Relaxed surfaces of SiBe2C2 (P-4m2)

Miller indices refer to the conventional cell with roughly a = 3.1 Å, c = 4.5 Å. A slab's termination, or an adsorbate's site, needn't be the most stable one. Unless it was free, the lattice is the bulk crystal's, which may come from another functional.

A (101) slab (12 Be, 12 C and 6 Si atoms), relaxed in r2SCAN with the first 10 atoms held:
30
Lattice="3.0084 0 0 0 5.3958 0 0 0 27.4558" pbc="T T F"
Si 0 0.364 11.855
Be 1.504 3.062 11.855
C 1.504 1.334 12.507
C 0 3.95 12.452
Be 0 2.223 13.104
Be 1.504 1.384 14.352
Si 0 4.082 14.352
C 0 2.273 14.949
C 1.504 5.053 15.004
Be 0 0.546 15.601
Si 0 3.655 6.858
Be 1.504 1.169 7.012
C 1.504 4.735 7.325
C 0 1.905 7.487
Be 0 0.182 8.038
Si 0 2.04 9.379
Be 1.504 4.751 9.356
C 0 0.219 9.918
C 1.504 3.028 9.987
Be 0 3.906 10.626
Si 0 2.395 16.891
Be 1.504 5.101 16.86
C 0 0.621 17.46
C 1.504 3.367 17.477
Be 0 4.33 18.123
Be 1.504 3.458 19.348
Si 0 0.715 19.584
C 0 4.335 19.884
C 1.504 1.78 20.087
Be 0 2.762 20.596

A (101) slab (12 Be, 12 C and 6 Si atoms), relaxed in r2SCAN with the first 10 atoms held:
30
Lattice="3.0084 0 0 0 5.3958 0 0 0 27.4558" pbc="T T F"
Si 0 0.364 11.855
Be 1.504 3.062 11.855
C 1.504 1.334 12.507
C 0 3.95 12.452
Be 0 2.223 13.104
Be 1.504 1.384 14.352
Si 0 4.082 14.352
C 0 2.273 14.949
C 1.504 5.053 15.004
Be 0 0.546 15.601
Si 0 3.653 6.857
Be 1.504 1.167 7.01
C 1.504 4.734 7.326
C 0 1.904 7.489
Be 0 0.181 8.041
Si 0 2.041 9.379
Be 1.504 4.751 9.356
C 0 0.22 9.919
C 1.504 3.029 9.987
Be 0 3.906 10.627
Si 0 2.391 16.89
Be 1.504 5.102 16.862
C 0 0.616 17.463
C 1.504 3.366 17.476
Be 0 4.326 18.118
Be 1.504 3.365 19.305
Si 0 0.705 19.596
C 0 4.306 19.893
C 1.504 1.749 20.118
Be 0 2.732 20.631

A (100) slab (20 Be, 20 C and 10 Si atoms), relaxed in r2SCAN:
50
Lattice="3.0084 0 0 0 8.9586 0 0 0 28.7621" pbc="T T F"
C 1.504 1.164 6.79
Be 0 2.389 6.943
Si 0 0.191 7.194
C 0 3.171 8.428
Be 1.504 6.941 8.423
C 0 7.814 8.392
Be 1.504 2.268 8.466
Si 0 4.436 9.711
C 1.504 5.652 9.711
Be 0 6.669 9.837
C 1.504 1.111 9.935
Be 0 2.212 9.918
Si 0 8.954 9.993
Be 1.504 2.253 11.393
C 0 3.31 11.36
Be 1.504 6.687 11.353
C 0 7.733 11.395
Si 0 4.451 12.839
C 1.504 5.619 12.846
C 1.504 1.142 12.896
Be 0 2.219 12.882
Be 0 6.685 12.873
Si 0 8.931 12.913
Be 1.504 2.215 14.392
C 0 3.282 14.372
Be 1.504 6.694 14.37
C 0 7.762 14.39
Si 0 4.452 15.849
C 1.504 1.14 15.916
Be 0 2.206 15.889
C 1.504 5.621 15.867
Be 0 6.698 15.88
Si 0 8.93 15.923
Be 1.504 2.208 17.409
C 0 3.254 17.367
Be 1.504 6.732 17.369
C 0 7.79 17.402
Si 0 4.475 18.769
C 1.504 5.591 18.827
Be 0 6.691 18.844
Be 0 2.19 18.925
C 1.504 1.173 19.051
Si 0 8.915 19.051
Be 1.504 2.461 20.339
Be 1.504 6.747 20.296
C 0 7.651 20.334
C 0 3.335 20.37
Si 0 4.67 21.568
Be 0 6.868 21.819
C 1.504 5.643 21.972

A (201) slab (16 Be, 16 C and 8 Si atoms), relaxed in r2SCAN with the first 14 atoms held:
40
Lattice="3.0084 0 0 0 9.4502 0 0 0 25.1277" pbc="T T F"
C 1.504 8.643 10.797
Be 0 0.208 11.138
Be 1.504 4.933 11.138
C 0 5.948 11.479
Si 0 2.331 11.851
C 1.504 3.439 12.223
Be 0 4.454 12.564
Be 1.504 9.179 12.564
C 0 0.744 12.905
Si 0 6.577 13.277
C 1.504 7.685 13.649
Be 1.504 3.975 13.99
Be 0 8.7 13.99
C 0 4.99 14.331
Be 1.504 3.015 6.76
Be 0 1.07 7.206
C 0 2.748 7.155
C 1.504 9.371 7.556
Si 0 8.392 7.859
Be 1.504 5.989 8.472
C 0 6.83 8.698
Si 0 3.174 8.943
C 1.504 4.386 9.299
Be 1.504 0.792 9.697
Be 0 5.303 9.704
C 0 1.688 10.086
Si 0 7.514 10.5
Si 0 1.405 14.651
C 1.504 2.444 15.034
Be 0 3.515 15.387
Be 1.504 8.22 15.454
C 0 9.228 15.778
Si 0 5.576 16.284
C 1.504 6.758 16.57
Be 1.504 3.12 16.776
Be 0 7.676 16.841
C 0 3.963 17.088
Si 0 0.689 17.379
C 1.504 1.541 18.001
Be 0 2.742 18.243

A (112) slab (14 Be, 14 C and 7 Si atoms), relaxed in r2SCAN:
35
Lattice="4.2546 0 0 0 6.1778 0 0 0 23.0424" pbc="T T F"
Be 2.311 0.111 6.754
C 3.108 1.65 6.875
C 3.355 4.918 6.932
Si 3.951 3.227 7.05
Be 4.207 0.308 7.106
C 1.103 0.201 8.397
Si 2.085 1.761 8.423
C 1.053 3.353 8.418
Be 0.101 4.891 8.436
Be 2.18 4.876 8.382
C 3.184 4.91 9.943
Si 4.23 0.314 9.993
C 3.188 1.9 10.015
Be 2.128 3.405 9.967
Be 4.243 3.412 9.982
Be 2.129 1.942 11.521
Be 4.252 1.942 11.521
C 1.062 3.451 11.482
Si 2.129 5.03 11.521
C 1.062 0.432 11.56
C 3.188 1.983 13.027
Si 4.23 3.569 13.05
Be 2.128 0.479 13.075
Be 4.243 0.471 13.06
C 3.184 5.151 13.099
C 1.053 0.53 14.624
Si 2.085 2.122 14.619
C 1.103 3.682 14.646
Be 0.101 5.17 14.606
Be 2.18 5.185 14.661
Be 4.207 3.575 15.936
Si 3.951 0.656 15.993
C 3.355 5.143 16.111
C 3.108 2.234 16.168
Be 2.311 3.772 16.289
